Relaxed point defects in NaGeInSe4 (I-4)

Each is one defect in a periodic cell, named by the atoms that it adds and removes. Nearby atoms may have rearranged, and its site needn't be the most stable one. Unless it was free, the lattice is the bulk crystal's, which may come from another functional.

Se in place of one Na atom (Ge8In8Na7Se33, charge +1), relaxed in r2SCAN+rVV10:
56
Lattice="6.49 6.49 -9.1463 6.49 -6.49 -9.1463 -6.49 6.49 -9.1463" pbc="T T T"
Se 5.051 7.683 -24.144
Na 9.75 3.182 -22.712
Ge 6.487 6.453 -22.731
Se 5.065 5.027 -21.501
In 3.113 6.515 -20.602
Se 4.764 1.97 -19.763
Se 1.657 4.538 -19.64
Se 8.235 4.499 -19.551
Se 0.63 0.229 -18.475
Ge 3.24 3.231 -18.504
Na 6.398 6.532 -18.354
Ge 9.665 3.197 -18.208
Na -0.035 6.465 -18.061
Se 1.988 1.616 -17.089
Se 4.454 4.618 -17.059
Se 8.334 1.701 -16.956
Se 1.895 8.4 -16.984
In 6.382 3.176 -16.021
In 0.014 9.871 -15.954
In -0.071 3.148 -15.932
Se 1.556 4.984 -15.059
Se -1.307 7.746 -15.094
Se 4.953 7.812 -15.089
Se 7.845 -1.202 -15.032
Se 4.856 1.405 -14.888
Se 1.523 -1.332 -14.815
Na 9.674 3.181 -14.007
Ge 0.107 6.378 -13.779
Ge 6.375 0.057 -13.677
Na 3.241 3.259 -13.222
Se -1.337 4.953 -12.538
Se 7.752 1.545 -12.446
Se 5.327 5.076 -12.382
Se 1.39 7.788 -12.378
Se 5.155 -1.451 -12.346
Se 1.221 1.423 -12.205
In -3.148 6.663 -11.838
In 3.216 -0.037 -11.317
In 3.391 6.443 -11.315
Se -1.933 2.049 -10.534
Se 1.877 4.493 -10.485
Se 4.723 1.87 -10.364
Se -4.615 4.888 -10.393
Se 4.752 -4.559 -10.297
Na 0.019 6.44 -9.398
Ge 3.257 3.19 -9.068
Ge -3.215 3.344 -9.054
Se 1.886 1.754 -7.8
Se 4.514 4.719 -7.8
Se -1.867 4.799 -7.826
Se 4.494 -1.854 -7.715
In -0.008 3.26 -6.814
Se 1.366 -1.337 -6.027
Na 3.345 3.368 -5.003
Ge -0.01 0.032 -4.692
Se 1.408 1.59 -3.619

Se in place of one Na atom (Ge8In8Na7Se33, charge +3), relaxed in r2SCAN+rVV10:
56
Lattice="6.49 6.49 -9.1463 6.49 -6.49 -9.1463 -6.49 6.49 -9.1463" pbc="T T T"
Se 5.207 7.756 -24.521
Na 3.159 3.302 -22.732
Se 5.185 5.082 -21.603
In 3.226 6.563 -20.619
Se 1.824 4.496 -19.814
Se 4.778 1.877 -19.669
Se 8.441 4.389 -19.632
Se 1.532 11.344 -19.205
Ge 3.317 3.255 -18.488
Na 6.488 -0.006 -18.089
Ge 3.116 9.776 -18.145
Se 0.017 0.002 -17.438
Se 1.976 1.858 -16.974
Se 4.441 4.703 -17.029
Se 1.853 8.162 -16.963
Se 8.466 1.833 -16.859
In 6.438 3.294 -16.035
In 0.146 3.501 -16.025
In -0.146 9.484 -16.019
Se 1.29 -1.254 -15.369
Se 7.959 -1.31 -15.102
Se 5.015 1.319 -15.097
Se 5.043 7.748 -15.125
Se 1.564 5.246 -14.816
Se -1.558 7.736 -14.807
Na 9.687 3.262 -14.06
Ge -0.001 0.007 -13.768
Ge 6.491 0.008 -13.798
Ge 6.487 6.486 -13.765
Na 3.328 3.195 -13.573
Ge 0.002 6.487 -13.535
Se 5.174 -1.477 -12.499
Se 7.815 1.504 -12.516
Se 1.302 1.417 -12.448
Se 5.232 5.012 -12.43
Se -1.394 4.955 -12.339
Se 1.398 8.007 -12.327
In 3.264 -0.055 -11.457
In -3.309 6.512 -11.45
In 3.323 6.461 -11.437
Se 4.673 1.998 -10.643
Se -1.952 2.105 -10.476
Se 1.721 4.612 -10.506
Se 4.963 -4.844 -10.071
Na 6.493 -0.004 -9.531
Ge 3.176 3.235 -9.315
Na 0.002 0.003 -9.21
Ge 3.376 -3.286 -9.011
Se 2.042 1.785 -7.864
Se 4.634 -1.671 -7.821
Se 4.52 4.638 -7.817
Se -1.978 4.659 -7.7
In 0.044 3.193 -6.874
Se 1.432 -1.252 -6.002
Na -3.19 3.234 -4.853
Se 1.267 1.467 -3.291

Se in place of one Na atom (Ge8In8Na7Se33, charge -1), loosely relaxed in r2SCAN+rVV10:
56
Lattice="6.49 6.49 -9.1463 6.49 -6.49 -9.1463 -6.49 6.49 -9.1463" pbc="T T T"
Se 4.986 7.763 -24.077
Na 9.74 3.158 -22.714
Na 3.277 3.191 -22.537
Se 5.234 5.104 -21.464
In 3.237 6.559 -20.593
Se 4.547 1.991 -19.713
Se 1.716 4.695 -19.577
Se 1.694 11.075 -19.38
Se 11.436 0.407 -18.641
Ge 3.155 3.305 -18.319
Na 0.017 6.461 -17.839
Se 8.481 1.783 -17.304
Se 1.841 1.792 -17.087
Se 4.561 4.681 -17.01
Se 2.039 8.32 -16.893
In 6.601 3.209 -16.228
In -0.117 3.157 -16.063
In 0.129 9.838 -15.992
Se 5.194 1.232 -15.281
Se 1.331 5.154 -15.08
Se 5.007 7.809 -15.08
Se 8.089 -1.386 -14.925
Se 1.57 -1.277 -14.923
Se -1.3 7.961 -14.81
Na 3.216 3.111 -14.412
Ge 6.592 0.047 -13.808
Ge 6.398 6.364 -13.822
Ge 0.06 0.041 -13.679
Na -3.187 3.335 -13.719
Ge 0.067 6.482 -13.589
Se 5.108 4.699 -12.784
Se 5.146 -1.322 -12.546
Se 7.833 1.547 -12.48
Se 1.4 1.613 -12.531
Se -1.352 5.097 -12.285
Se 1.582 7.69 -12.204
In 3.3 0.173 -11.478
In 3.387 5.968 -11.313
In -3.428 6.466 -11.326
Se 4.926 -3.988 -10.724
Se 1.778 -1.698 -10.482
Se -1.767 1.96 -10.465
Se 4.842 1.869 -10.259
Se 1.74 4.215 -10.339
Na 0.038 6.502 -9.573
Ge 3.284 -3.057 -9.284
Ge -3.189 3.287 -9.125
Na -0.042 0.089 -9.037
Ge 3.284 3.086 -8.974
Se -1.771 4.731 -7.904
Se 4.439 -1.766 -7.661
Se 4.527 4.63 -7.681
Se 1.992 1.647 -7.641
In 0.083 3.238 -6.812
Se 1.46 -1.346 -5.976
Se 1.177 1.343 -3.328

Se in place of one Na atom (Ge8In8Na7Se33, charge +2, atomic moments summing to 0.7 μB), loosely relaxed in r2SCAN+rVV10:
56
Lattice="6.49 6.49 -9.1463 6.49 -6.49 -9.1463 -6.49 6.49 -9.1463" pbc="T T T"
Se 5.151 7.679 -24.435
Na 3.161 3.339 -22.694
Se 5.15 5.133 -21.529
In 3.194 6.587 -20.601
Se 1.795 4.51 -19.774
Se 4.813 1.916 -19.702
Se 8.307 4.502 -19.693
Se 1.645 11.297 -19.313
Ge 3.312 3.247 -18.487
Na 6.471 -0.001 -18.104
Ge 3.158 9.727 -18.034
Se 0.394 -0.22 -17.858
Se 4.466 4.709 -17.057
Se 2.019 1.749 -17.049
Se 8.428 1.853 -16.955
Se 1.804 8.171 -16.929
In 0.032 3.273 -16.08
In 6.446 3.308 -16.054
In -0.063 9.612 -15.812
Se 7.969 -1.266 -15.075
Se 5.016 1.348 -15.082
Se 1.458 5.146 -14.993
Se 5.021 7.815 -15.047
Se 1.48 -1.461 -14.871
Se -1.58 7.752 -14.871
Na 9.741 3.176 -14.226
Ge 6.512 0.074 -13.77
Ge 6.457 6.476 -13.752
Ge 0.009 0.014 -13.736
Ge -0.047 6.405 -13.66
Na 3.34 -3.307 -13.567
Na 3.254 3.225 -13.608
Se 7.85 1.583 -12.527
Se 5.228 -1.377 -12.408
Se 1.248 1.499 -12.407
Se -1.426 4.891 -12.43
Se 5.191 4.992 -12.447
Se 1.304 7.875 -12.381
In -3.211 6.575 -11.599
In 3.209 0.014 -11.488
In 3.293 6.459 -11.425
Se 4.677 1.974 -10.588
Se -1.956 2.107 -10.417
Se 1.762 4.607 -10.418
Se 4.783 -4.638 -10.346
Na 6.437 -0.026 -9.421
Na 0.002 0.059 -9.257
Ge 3.27 -3.235 -9.161
Ge 3.259 3.255 -9.224
Se 4.591 -1.747 -7.875
Se 4.71 4.7 -7.919
Se 2.026 1.819 -7.818
Se -1.987 4.699 -7.652
In 0.044 3.232 -6.825
Se 1.422 -1.238 -5.989
Se 1.253 1.453 -3.263

Se in place of one In atom (Ge8In7Na8Se33, charge +1), relaxed in r2SCAN+rVV10:
56
Lattice="6.49 6.49 -9.1463 6.49 -6.49 -9.1463 -6.49 6.49 -9.1463" pbc="T T T"
Na 6.478 6.476 -27.366
Se 4.957 7.596 -24.334
Ge 6.452 6.402 -22.922
Na 3.287 9.635 -22.829
Se 5.166 4.968 -21.548
In 3.239 6.472 -20.61
Se 1.748 4.557 -19.596
Se 1.763 11.074 -19.647
Se 4.582 1.807 -19.295
Na 0.015 6.505 -18.271
Ge 9.8 3.133 -18.197
Ge 3.197 3.36 -18.2
Se 1.963 8.285 -17.048
Se 8.429 1.74 -16.907
Se 4.564 4.761 -16.917
Se 1.727 2.007 -16.776
In 0.001 9.724 -16.097
In 6.493 3.249 -15.956
Se 0.008 3.246 -15.557
Se 1.548 5.384 -15.172
Se 1.461 -1.343 -15.09
Se 7.901 -1.273 -15.097
Se -1.459 7.821 -15.075
Se 5.078 7.763 -15.087
Se 4.971 1.357 -15.009
Na 3.251 9.683 -13.878
Ge 0.043 6.569 -13.763
Ge 6.43 -0.014 -13.748
Na 3.216 3.342 -13.669
Se 5.133 -1.514 -12.467
Se 1.266 1.415 -12.48
Se -1.266 5.069 -12.47
Se 7.768 1.414 -12.423
Se 5.218 5.077 -12.414
Se 1.323 8.013 -12.392
In 3.249 0.003 -11.503
In -3.249 6.486 -11.496
In 3.254 6.51 -11.458
Se -1.8 1.963 -10.566
Se 1.795 4.536 -10.555
Se 4.718 1.915 -10.516
Se 4.756 -4.564 -10.44
Se 1.919 -1.815 -10.154
Ge 3.234 3.214 -9.22
Ge -3.244 3.27 -9.221
Na -0.077 0.09 -9.122
Na 0.081 6.401 -9.08
Se 1.928 1.777 -7.88
Se -1.934 4.697 -7.875
Se 4.525 4.674 -7.894
Se 4.784 -2 -7.633
In 0.001 3.24 -6.905
Se 1.524 -1.353 -5.856
Na 3.243 3.297 -4.742
Ge 0.063 0.015 -4.595
Se 1.365 1.516 -3.321

Se in place of one In atom (Ge8In7Na8Se33, charge +2, atomic moments summing to 0.7 μB), relaxed in r2SCAN+rVV10:
56
Lattice="6.49 6.49 -9.1463 6.49 -6.49 -9.1463 -6.49 6.49 -9.1463" pbc="T T T"
Se 5.024 7.632 -24.31
Ge 6.496 6.362 -22.88
Na 3.245 9.665 -22.789
Se 5.135 4.948 -21.573
In 3.212 6.467 -20.622
Se 1.737 4.547 -19.605
Se 1.768 11.019 -19.645
Se 4.573 1.791 -19.28
Ge 3.258 9.716 -18.354
Na 0.04 -0.004 -18.277
Ge 9.787 3.114 -18.211
Ge 3.207 3.377 -18.214
Se 1.913 8.236 -17.058
Se 8.436 1.726 -16.902
Se 4.555 4.774 -16.913
Se 1.76 1.989 -16.791
In 0.003 9.728 -16.076
In 6.493 3.25 -15.948
Se 0.006 3.246 -15.664
Se 1.474 5.341 -15.153
Se 1.484 -1.343 -15.094
Se 7.897 -1.272 -15.105
Se -1.482 7.829 -15.085
Se 5.08 7.761 -15.095
Se 4.969 1.347 -15.03
Ge 6.427 -0.01 -13.755
Ge -0.004 6.612 -13.729
Na 3.256 3.313 -13.631
Se 1.259 1.417 -12.45
Se 5.143 -1.496 -12.449
Se 7.752 1.423 -12.428
Se -1.257 5.068 -12.443
Se 5.234 5.068 -12.42
Se 1.359 8.028 -12.428
In 3.268 0.021 -11.475
In -3.267 6.468 -11.472
In 3.284 6.514 -11.468
Se -1.799 1.93 -10.562
Se 1.797 4.567 -10.552
Se 4.717 1.968 -10.508
Se 4.767 -4.554 -10.448
Se 1.926 -1.804 -10.144
Na 6.454 0.001 -9.175
Ge 3.227 3.26 -9.207
Na -0.063 0.084 -9.104
Na 0.072 6.403 -9.064
Se 1.948 1.807 -7.874
Se -1.952 4.673 -7.869
Se 4.576 4.73 -7.902
Se 4.746 -1.983 -7.646
In -0.002 3.24 -6.901
Se 1.526 -1.342 -5.879
Na -3.203 3.217 -4.739
Na 3.203 3.278 -4.744
Ge 0.066 0.012 -4.603
Se 1.354 1.499 -3.303

Na in place of one Se atom (Ge8In8Na9Se31, charge +1), loosely relaxed in r2SCAN+rVV10:
56
Lattice="6.49 6.49 -9.1463 6.49 -6.49 -9.1463 -6.49 6.49 -9.1463" pbc="T T T"
Se 8.118 4.852 -23.997
Na 9.768 3.148 -22.298
Se 5.078 5.045 -21.875
In 3.277 6.536 -20.739
Se 1.783 4.624 -19.812
Se 1.658 11.01 -19.574
Se 8.275 4.655 -19.483
Se 4.05 1.584 -18.777
Ge 3.24 9.68 -18.428
Na 6.394 6.53 -18.152
Ge 2.724 3.434 -18.001
Se 1.984 8.183 -17.105
Se 8.394 1.892 -16.909
Se 4.373 4.787 -16.929
Na 2.999 0.257 -16.48
In 0.507 3.414 -16.34
In 6.352 3.341 -16.06
In 0.074 9.605 -16.069
Se -0.846 1.266 -15.579
Se 7.784 -1.162 -15.171
Se -1.422 7.744 -15.049
Se 4.906 7.91 -14.959
Se 4.91 1.596 -14.765
Se 1.605 5.234 -14.784
Ge 0.129 -0.086 -13.875
Ge 6.448 0.126 -13.718
Ge -0.058 6.453 -13.635
Na 3.239 3.392 -13.133
Se 7.915 1.588 -12.6
Se 1.264 1.411 -12.464
Se -1.479 5.024 -12.41
Se 5.2 -1.332 -12.35
Se 5.252 5.222 -12.265
Se 1.102 7.939 -12.181
In -3.424 6.472 -11.469
In 3.211 0.059 -11.392
In 3.174 6.556 -11.396
Se -1.749 1.911 -10.575
Se 4.645 -4.455 -10.467
Se 4.674 2.01 -10.471
Se 1.798 4.547 -10.439
Na 6.487 0.036 -9.425
Na 0.111 6.641 -9.397
Na 6.162 6.363 -9.349
Ge 3.273 -3.145 -9.056
Ge 3.226 3.246 -9.084
Se -1.768 4.656 -8.163
Se 4.732 -1.777 -7.773
Se 1.915 1.797 -7.762
Se 4.569 4.639 -7.726
In -0.063 3.255 -6.827
Se 1.342 -1.222 -5.961
Na 3.472 -3.3 -5.213
Na 3.194 3.316 -5.043
Ge -0.024 0.133 -4.592
Se 1.36 1.616 -3.384

Na in place of one Se atom (Ge8In8Na9Se31, charge +3), loosely relaxed in r2SCAN+rVV10:
56
Lattice="6.49 6.49 -9.1463 6.49 -6.49 -9.1463 -6.49 6.49 -9.1463" pbc="T T T"
Se 5.087 7.681 -24.082
Na 9.779 3.168 -22.702
Ge 6.524 6.366 -22.683
Se 4.873 4.877 -21.602
In 3.005 6.559 -20.704
Se 1.89 4.372 -19.762
Se 1.771 11.008 -19.821
Se 8.276 4.512 -19.472
Ge 4.048 3.691 -19.209
Se 4.394 1.382 -19.036
Ge 3.235 9.718 -18.498
Na 6.822 -0.017 -18.213
Na 0.091 6.325 -18.167
Se 4.745 4.805 -17.305
Se 1.98 8.309 -17.091
Se 8.5 1.791 -16.777
Na 2.963 0.469 -16.61
In 0.054 9.734 -16.106
In 6.519 3.321 -16.049
Se 7.717 -1.136 -15.177
Se -1.301 7.758 -15.082
Se 4.93 7.796 -15.102
In -0.59 3.638 -15.043
Se 1.598 5.031 -14.987
Se 1.494 -1.415 -14.859
Se 4.859 1.666 -14.84
Ge 6.281 0.081 -13.754
Ge 0.218 6.554 -13.75
Na 9.414 3.149 -13.635
Na 3.199 3.315 -13.037
Se -1.211 4.986 -12.592
Se 5.168 -1.48 -12.404
Se 7.546 1.509 -12.374
Se 5.213 5.216 -12.332
Se 1.271 8.031 -12.283
Se 1.26 1.304 -12.157
In -3.299 6.425 -11.769
In 3.274 6.644 -11.342
In 3.306 -0.083 -11.236
Se -1.856 1.879 -10.67
Se 1.872 4.569 -10.499
Se 4.761 -4.436 -10.331
Se 4.739 1.912 -10.345
Na 6.232 6.215 -9.617
Na 0.139 0.22 -9.244
Ge 3.267 3.27 -9.095
Ge 3.266 -3.219 -8.967
Se -1.849 4.693 -8.157
Se 4.58 4.746 -7.775
Se 4.441 -1.637 -7.676
Se 1.954 1.868 -7.724
In -0.097 3.256 -6.859
Se 1.448 -1.24 -5.874
Na 3.139 3.266 -5.161
Ge -0.02 0.107 -4.627
Se 1.378 1.595 -3.416

Na in place of one Se atom (Ge8In8Na9Se31, charge -1), relaxed in r2SCAN+rVV10:
56
Lattice="6.49 6.49 -9.1463 6.49 -6.49 -9.1463 -6.49 6.49 -9.1463" pbc="T T T"
Se 4.985 7.611 -24.25
Ge 6.392 6.538 -22.796
Na 9.756 3.184 -22.634
Na 3.316 3.307 -22.457
Se 5.194 5.156 -21.298
In 3.1 6.468 -20.371
Se 4.653 2.09 -19.744
Se 8.224 4.588 -19.699
Se 1.725 4.568 -19.307
Ge 9.613 3.275 -18.316
Ge 3.212 3.095 -17.948
Na -0.088 6.399 -17.827
Se 8.252 1.729 -17.151
Se 4.704 4.856 -17.078
Se 1.981 8.399 -16.897
In 0.116 2.875 -16.756
Na 2.841 0.4 -16.595
In 6.538 3.387 -16.101
In -0.039 9.78 -15.985
Se 1.258 5.124 -15.302
Se -1.533 7.878 -15.008
Se 5.043 7.891 -15.005
Se 8.024 -1.259 -14.92
Se 5.058 1.535 -14.914
Se 1.426 -1.416 -14.779
Ge -0.05 6.402 -13.869
Na 3.132 3.524 -13.791
Ge 6.513 0.097 -13.69
Se 5.176 -1.389 -12.455
Se 1.358 1.534 -12.493
Se -1.377 4.999 -12.482
Se 1.265 7.842 -12.492
Se 7.861 1.544 -12.422
Se 5.192 5.039 -12.426
In 3.231 6.479 -11.516
In -3.184 6.595 -11.509
In 3.235 0.038 -11.445
Se 4.573 -4.45 -10.605
Se 1.864 4.477 -10.555
Se -1.914 2.042 -10.507
Se 4.782 1.828 -10.352
Se -4.645 4.903 -10.13
Na 0.01 6.573 -9.76
Na -0.026 0.114 -9.412
Na 6.123 6.527 -9.367
Ge 3.277 3.188 -9.157
Ge -3.204 3.365 -9.068
Se -1.667 4.78 -7.951
Se 1.884 1.767 -7.894
Se 4.501 4.715 -7.834
Se 4.369 -1.948 -7.684
In 0.116 3.287 -6.737
Se 1.546 -1.25 -5.843
Na 3.381 -3.331 -4.842
Ge 0.012 0.026 -4.591
Se 1.246 1.48 -3.203

Na in place of one Se atom (Ge8In8Na9Se31, charge +2, atomic moments summing to 0.6 μB), loosely relaxed in r2SCAN+rVV10:
56
Lattice="6.49 6.49 -9.1463 6.49 -6.49 -9.1463 -6.49 6.49 -9.1463" pbc="T T T"
Se 5.165 7.789 -24.287
Ge 6.485 6.429 -22.795
Na 9.753 3.179 -22.695
Se 5.035 4.88 -21.563
In 3.044 6.419 -20.68
Se 4.636 8.323 -19.847
Se 1.762 10.942 -19.83
Se 1.844 4.372 -19.623
Se 8.228 4.541 -19.505
Ge 4.082 3.615 -19.255
Se 4.257 1.25 -18.873
Ge 3.249 9.667 -18.516
Na 0.102 6.353 -18.252
Na 6.77 -0.001 -18.223
Se 4.62 4.698 -17.21
Se 1.995 8.27 -17.093
Se 8.472 1.841 -16.809
Na 2.981 0.434 -16.48
In 0.088 9.738 -16.131
In 6.486 3.348 -16.044
Se 7.72 -1.156 -15.181
In -0.578 3.75 -15.16
Se -1.299 7.805 -15.068
Se 1.607 5.133 -15.013
Se 4.954 7.803 -15.049
Se 1.507 -1.419 -14.891
Se 4.897 1.657 -14.784
Ge 6.304 0.057 -13.727
Na 9.473 3.058 -13.69
Ge 0.204 6.587 -13.733
Na 3.193 3.375 -13.085
Se -1.218 4.976 -12.635
Se 5.136 -1.477 -12.395
Se 7.624 1.441 -12.366
Se 1.276 1.371 -12.287
Se 5.216 5.234 -12.282
Se 1.252 8.045 -12.238
In -3.287 6.386 -11.692
In 3.244 -0.048 -11.307
In 3.27 6.663 -11.3
Se 1.867 4.584 -10.486
Se 4.714 1.911 -10.383
Se 4.743 -4.405 -10.317
Na 6.297 6.273 -9.585
Na 0.012 0.143 -9.182
Ge 3.267 3.261 -9.103
Ge 3.237 -3.153 -8.99
Se -1.832 4.636 -8.171
Se 4.598 4.738 -7.801
Se 4.399 -1.524 -7.741
Se 1.956 1.839 -7.747
In -0.079 3.23 -6.866
Se 1.451 -1.26 -5.827
Na 3.187 3.326 -5.081
Ge 0.006 0.108 -4.582
Se 1.413 1.583 -3.373

Na in place of one Ge atom (Ge7In8Na9Se32, charge -3), relaxed in r2SCAN+rVV10:
56
Lattice="6.49 6.49 -9.1463 6.49 -6.49 -9.1463 -6.49 6.49 -9.1463" pbc="T T T"
Na 6.482 6.491 -26.559
Se 4.862 7.971 -24.416
Na 3.32 3.309 -22.914
Na 6.492 6.485 -22.887
Na 3.301 9.65 -22.821
Se 5.016 4.866 -21.337
In 3.128 6.333 -20.681
Se 4.469 8.474 -19.831
Se 4.61 1.84 -19.462
Se 1.595 4.482 -19.546
Se 1.604 11.116 -19.408
Na 6.485 6.483 -19.181
Na 6.493 -0.006 -18.257
Ge 3.198 3.329 -18.268
Ge 3.146 9.679 -18.311
Se 4.62 4.89 -17.18
Se 8.34 1.896 -17.094
Se 1.981 8.067 -17.053
Se 1.986 2.012 -16.75
In 6.426 3.35 -16.141
In -0.146 3.366 -15.899
In 0.144 9.612 -15.909
Se 1.625 -1.483 -15.281
Se 7.944 -1.338 -15.187
Se 5.021 1.341 -15.171
Se 5.042 7.853 -14.965
Se 1.43 5.206 -14.902
Se -1.427 7.765 -14.912
Ge 6.485 -0.003 -13.877
Na 3.187 -3.166 -13.69
Na 3.17 3.185 -13.728
Ge 0.001 6.49 -13.555
Se 5.208 -1.429 -12.517
Se 7.765 1.419 -12.514
Se 5.125 5.043 -12.455
Se -1.343 5.029 -12.263
Se 1.339 7.957 -12.264
Se 1.467 1.609 -12.18
In 3.358 0.145 -11.528
In -3.345 6.436 -11.288
In 3.341 6.551 -11.288
Se 2.015 -1.99 -10.676
Se 4.894 2.008 -10.41
Se 4.883 -4.627 -10.253
Se 1.879 4.645 -10.33
Ge 3.339 -3.192 -9.155
Na 6.486 0 -9.188
Ge 3.287 3.155 -9.13
Se 1.868 1.595 -8.034
Se -1.854 4.589 -7.957
Se 4.506 -1.58 -7.898
Se 4.497 4.47 -7.608
In 0.057 3.134 -7.005
Se 1.446 -1.368 -5.814
Ge 0.002 0.004 -4.559
Se 1.372 1.458 -3.316

Na in place of one Ge atom (Ge7In8Na9Se32, charge -2, atomic moments summing to 0.6 μB), relaxed in r2SCAN+rVV10:
56
Lattice="6.49 6.49 -9.1463 6.49 -6.49 -9.1463 -6.49 6.49 -9.1463" pbc="T T T"
Na 6.486 6.489 -26.616
Se 4.817 8.021 -24.322
Na 6.49 6.481 -22.893
Na 9.714 3.249 -22.736
Se 4.977 4.824 -21.421
In 3.113 6.33 -20.693
Se 4.478 8.446 -19.845
Se 4.615 1.882 -19.454
Se 1.608 4.49 -19.535
Se 1.615 11.124 -19.431
Na 6.484 6.485 -19.131
Na 6.491 -0.002 -18.254
Ge 3.141 9.668 -18.343
Ge 3.19 3.335 -18.239
Se 4.628 4.88 -17.154
Se 8.382 1.893 -17.111
Se 1.975 8.079 -17.064
Se 1.96 2.002 -16.74
In 6.464 3.344 -16.132
In -0.144 3.386 -15.889
In 0.145 9.593 -15.898
Se 1.671 -1.529 -15.192
Se 7.929 -1.331 -15.217
Se 5.037 1.332 -15.21
Se 5.028 7.839 -14.963
Se 1.429 5.219 -14.896
Se -1.424 7.756 -14.905
Ge 6.484 -0.002 -13.895
Na 3.242 3.216 -13.83
Na -3.228 3.237 -13.569
Ge 0.001 6.491 -13.54
Se 5.213 -1.42 -12.524
Se 7.757 1.412 -12.521
Se 5.131 5.028 -12.45
Se 1.499 1.656 -12.269
Se -1.327 5.037 -12.23
Se 1.328 7.947 -12.23
In 3.368 0.153 -11.544
In -3.331 6.465 -11.299
In 3.33 6.519 -11.295
Se 2.005 -1.962 -10.69
Se 4.875 2.001 -10.398
Se 4.875 -4.636 -10.275
Se 1.872 4.604 -10.316
Ge 3.346 -3.181 -9.19
Na 6.485 0.001 -9.191
Ge 3.294 3.151 -9.096
Se 1.862 1.602 -8.008
Se -1.888 4.59 -7.977
Se 4.513 -1.593 -7.911
Se 4.523 4.483 -7.595
In 0.023 3.137 -6.993
Se 1.46 -1.356 -5.812
Na 3.247 3.273 -4.713
Ge 0 0 -4.554
Se 1.363 1.466 -3.313

Ge in place of one Se atom (Ge9In8Na8Se31, charge -2), loosely relaxed in r2SCAN+rVV10:
56
Lattice="6.49 6.49 -9.1463 6.49 -6.49 -9.1463 -6.49 6.49 -9.1463" pbc="T T T"
Se 5.049 7.779 -24.084
Na 3.232 3.253 -22.494
Se 5.25 5.056 -21.461
In 3.251 6.587 -20.674
Se 4.742 2.098 -19.832
Se 1.746 4.632 -19.798
Se 8.398 4.515 -19.624
Se 1.832 11.002 -19.574
Ge 3.236 3.398 -18.429
Ge 9.669 3.204 -18.136
Na 0.035 6.341 -18.126
Se 4.586 5.024 -17.354
Ge 2.22 1.605 -17.155
Se 8.144 1.813 -16.94
Se 1.984 8.265 -16.944
In 0.192 3.032 -16.134
In 6.04 3.258 -16.147
In 0.064 9.727 -15.959
Se 4.119 1.542 -15.521
Se 1.392 5.213 -15.051
Se 1.525 -1.322 -14.976
Se 7.722 5.014 -15.045
Se 8.092 -1.441 -14.924
Se -1.451 7.901 -14.892
Se 5.016 7.856 -14.943
Ge 6.482 0.255 -14.087
Ge 0.027 -0.016 -13.682
Ge 6.443 6.446 -13.703
Ge 0.002 6.494 -13.666
Na 3.319 -3.203 -13.489
Na 3.038 3.373 -13.534
Se 5.297 -1.346 -12.567
Se 7.926 1.547 -12.548
Se 5.15 4.99 -12.356
Se 1.353 1.387 -12.3
Se -1.326 5.071 -12.331
Se 1.368 7.912 -12.327
In 3.397 -0.056 -11.496
In 3.27 6.454 -11.335
In -3.244 6.544 -11.242
Se 4.794 1.855 -10.364
Se -1.732 1.973 -10.437
Se 1.845 4.471 -10.407
Se 4.682 -4.629 -10.25
Na 0.167 0.054 -9.493
Na -0.047 6.515 -9.446
Na 6.499 6.348 -9.175
Ge 3.296 3.141 -9.075
Ge -3.177 3.241 -9.103
Se 1.929 1.679 -7.831
Se -1.825 4.705 -7.831
Se 4.606 4.653 -7.812
Se 4.554 -1.933 -7.635
In 0.097 3.245 -6.76
Na 3.288 -3.151 -4.669
Se 1.26 1.372 -3.202

Ge in place of one Se atom (Ge9In8Na8Se31, charge -1, atomic moments summing to 0.5 μB), relaxed in r2SCAN+rVV10:
56
Lattice="6.49 6.49 -9.1463 6.49 -6.49 -9.1463 -6.49 6.49 -9.1463" pbc="T T T"
Na 6.402 6.46 -27.004
Se 5.053 7.733 -24.163
Na 3.271 3.297 -22.786
Ge 6.462 6.474 -22.803
Na 9.727 3.222 -22.669
Se 5.155 5.083 -21.433
In 3.119 6.553 -20.597
Se 4.666 2.075 -19.826
Se 8.405 4.498 -19.64
Se 1.725 4.646 -19.571
Se 1.681 11.172 -19.526
Ge 3.247 3.289 -18.287
Ge 9.766 3.181 -18.229
Na 0.008 6.398 -17.903
Se 4.698 4.871 -17.234
Se 8.314 1.756 -17.029
Se 1.961 8.342 -16.954
Ge 2.288 1.538 -16.884
In 0.206 3.042 -16.21
In 6.432 3.341 -16.105
In -0.005 9.693 -15.922
Se 7.932 -1.309 -15.075
Se 4.941 1.412 -15.095
Se 1.422 5.174 -15.037
Se -1.461 7.78 -14.952
Se 4.967 7.855 -15.012
Se 1.445 -1.383 -14.912
Ge 6.472 0.081 -13.831
Ge 0.006 6.433 -13.665
Na 3.153 3.301 -13.6
Se 7.807 1.567 -12.578
Se 5.217 -1.411 -12.499
Se 5.198 5.018 -12.464
Se -1.369 5.019 -12.366
Se 1.328 1.412 -12.325
Se 1.328 7.877 -12.306
In 3.336 -0.011 -11.415
In 3.326 6.457 -11.402
In -3.296 6.555 -11.408
Se -1.909 2.026 -10.528
Se 1.876 4.492 -10.477
Se 4.781 -4.633 -10.351
Se 4.796 1.856 -10.342
Na 0.028 0.054 -9.652
Na -0.02 6.558 -9.543
Ge -3.296 3.351 -9.159
Ge 3.247 3.143 -9.107
Se 1.822 1.701 -7.91
Se -1.869 4.783 -7.943
Se 4.549 -1.945 -7.661
Se 4.473 4.596 -7.707
In -0.038 3.249 -6.896
Se 1.448 -1.29 -5.905
Na 3.336 -3.209 -4.802
Ge -0.02 0.029 -4.626
Se 1.285 1.492 -3.332
